Relaxed surfaces of FeMn5Ge2 (P-4m2)

Miller indices refer to the conventional cell with roughly a = 3.7 Å, c = 7.7 Å. A slab's termination, or an adsorbate's site, needn't be the most stable one. Unless it was free, the lattice is the bulk crystal's, which may come from another functional.

A (112) slab (5 Fe, 10 Ge and 25 Mn atoms, net moment 30.2 μB), relaxed in r2SCAN:
40
Lattice="5.2474 0 0 0 9.2275 0 0 0 22.9306" pbc="T T F"
Mn 2.633 3.104 6.839
Mn 0.008 3.111 6.868
Ge 1.332 0.756 6.954
Mn 3.939 0.795 7.044
Ge 1.324 5.452 6.972
Mn 0.012 7.683 7.047
Mn 3.936 5.423 7.061
Fe 2.637 7.675 7.119
Mn 2.619 1.638 9.22
Mn 5.244 1.632 9.22
Mn 1.303 3.938 9.187
Ge 3.932 3.953 9.256
Mn 2.598 6.238 9.276
Fe 5.24 6.231 9.293
Ge 3.94 8.521 9.278
Mn 1.31 8.575 9.289
Mn 3.929 2.436 11.435
Ge 1.312 2.472 11.444
Mn 0.001 0.138 11.465
Mn 2.62 0.138 11.465
Fe 2.597 4.751 11.465
Mn 5.234 4.751 11.465
Ge 1.312 7.031 11.486
Mn 3.929 7.066 11.496
Mn 1.31 0.928 13.642
Fe 5.24 3.272 13.638
Ge 3.94 0.982 13.652
Mn 2.598 3.265 13.655
Ge 3.932 5.55 13.675
Mn 1.303 5.564 13.744
Mn 2.619 7.865 13.71
Mn 5.244 7.871 13.71
Fe 2.637 1.828 15.811
Mn 0.012 1.819 15.883
Mn 3.936 4.08 15.869
Mn 3.939 8.708 15.886
Ge 1.324 4.051 15.958
Ge 1.332 8.747 15.976
Mn 0.008 6.392 16.063
Mn 2.633 6.399 16.092

A (001) slab (2 Fe, 4 Ge and 10 Mn atoms, net moment 8.7 μB), relaxed in r2SCAN with the first 8 atoms held:
16
Lattice="3.7104 0 0 0 3.7104 0 0 0 27.5713" pbc="T T F"
Mn 0 0 10.935
Mn 1.855 1.855 10.935
Ge 1.855 0 12.841
Mn 0 1.855 12.817
Fe 0 0 14.73
Mn 1.855 1.855 14.73
Mn 1.855 0 16.644
Ge 0 1.855 16.619
Mn 1.855 1.855 6.979
Fe 0 0 7.142
Mn 1.855 0 9.013
Ge 0 1.855 9.047
Mn 0 0 18.534
Mn 1.855 1.855 18.534
Ge 1.855 0 20.362
Mn 0 1.855 20.494

A (100) slab (3 Fe, 6 Ge and 15 Mn atoms, net moment 11.4 μB), relaxed in r2SCAN with the first 8 atoms held:
24
Lattice="3.7104 0 0 0 7.5902 0 0 0 23.5561" pbc="T T F"
Fe 0 0 10.85
Ge 1.855 1.889 10.85
Mn 0 3.795 10.85
Mn 1.855 5.677 10.85
Mn 1.855 0 12.706
Mn 0 1.913 12.706
Mn 1.855 3.795 12.706
Ge 0 5.701 12.706
Mn 0 3.575 6.907
Mn 1.855 5.677 6.938
Ge 1.855 1.698 7.032
Fe 0 0.065 7.306
Mn 0 1.916 9.011
Mn 1.855 3.783 8.955
Ge 0 5.684 8.953
Mn 1.855 7.571 9.04
Fe 0 0.014 14.534
Mn 1.855 5.674 14.541
Ge 1.855 1.901 14.595
Mn 0 3.787 14.565
Ge 0 5.74 16.422
Mn 1.855 7.536 16.362
Mn 1.855 3.925 16.532
Mn 0 1.93 16.559

A (113) slab (12 Fe, 24 Ge and 60 Mn atoms, net moment 74.1 μB), relaxed in r2SCAN:
96
Lattice="5.2474 0 0 0 21.8691 0 0 0 25.2073" pbc="T T F"
Mn 0 0.867 6.905
Mn 2.62 0.92 6.928
Ge 3.945 3.156 7.443
Mn 1.296 3.103 7.519
Ge 1.334 14.081 7.535
Mn 3.948 13.917 7.573
Mn 2.624 5.305 7.943
Mn 5.233 16.204 7.933
Fe 0.003 5.276 8.035
Fe 2.606 16.178 8.001
Ge 3.954 7.564 8.308
Ge 1.319 18.486 8.276
Mn 1.311 7.567 8.421
Mn 3.924 18.479 8.382
Mn 0.006 9.852 8.675
Mn 2.624 9.854 8.695
Mn 0.005 20.738 8.741
Mn 2.632 20.743 8.715
Mn 1.303 12.109 9.202
Mn 3.933 1.153 9.318
Ge 1.308 1.171 9.39
Ge 3.93 12.053 9.385
Fe 2.62 3.39 9.847
Mn 5.223 3.402 9.856
Fe 0.004 14.308 9.864
Mn 2.605 14.302 9.883
Ge 1.317 5.637 10.308
Mn 3.929 5.692 10.323
Ge 3.943 16.548 10.287
Mn 1.316 16.6 10.299
Mn 0.004 7.942 10.705
Mn 2.625 7.941 10.703
Mn 0.001 18.848 10.693
Mn 2.626 18.851 10.691
Mn 1.315 21.101 11.144
Ge 1.322 10.22 11.177
Mn 3.942 10.17 11.172
Ge 3.941 21.139 11.195
Mn 2.623 1.507 11.691
Fe 5.239 1.498 11.693
Fe 2.616 12.412 11.683
Mn 5.243 12.431 11.672
Ge 3.941 3.738 12.173
Mn 1.313 3.762 12.191
Ge 1.319 14.656 12.173
Mn 3.936 14.678 12.179
Mn 2.627 6.029 12.617
Mn 5.246 6.023 12.612
Mn 0.003 16.935 12.59
Mn 2.623 16.941 12.596
Mn 1.312 8.285 13.028
Ge 3.942 8.307 13.034
Ge 1.317 19.226 13.035
Mn 3.937 19.202 13.016
Mn 2.619 10.533 13.536
Fe 5.24 10.552 13.524
Fe 2.615 21.466 13.514
Mn 5.246 21.457 13.516
Ge 1.317 1.825 14.013
Ge 3.946 12.744 14.031
Mn 1.318 12.793 14.035
Mn 3.938 1.862 14.064
Mn 0.002 4.112 14.517
Mn 2.625 4.116 14.515
Mn 0.001 15.023 14.505
Mn 2.628 15.022 14.502
Ge 1.319 6.416 14.921
Mn 3.939 6.363 14.909
Mn 1.305 17.271 14.885
Ge 3.941 17.327 14.899
Fe 2.628 8.656 15.343
Mn 5.229 8.662 15.325
Mn 2.599 19.562 15.352
Fe 5.243 19.573 15.361
Ge 1.307 10.911 15.822
Ge 3.931 21.792 15.817
Mn 1.31 21.811 15.89
Mn 3.927 10.855 16.006
Mn 0.008 2.221 16.493
Mn 2.629 2.226 16.466
Mn 0.001 13.11 16.512
Mn 2.629 13.111 16.533
Mn 1.301 4.484 16.825
Mn 3.935 15.396 16.786
Ge 3.942 4.478 16.931
Ge 1.33 15.4 16.899
Fe 5.23 6.786 17.206
Fe 2.627 17.687 17.172
Mn 2.609 6.759 17.274
Mn 0.001 17.659 17.264
Mn 1.325 9.047 17.634
Ge 3.958 8.883 17.672
Mn 3.919 19.861 17.689
Ge 1.322 19.807 17.764
Mn 2.624 0.227 18.303
Mn 5.244 0.175 18.28
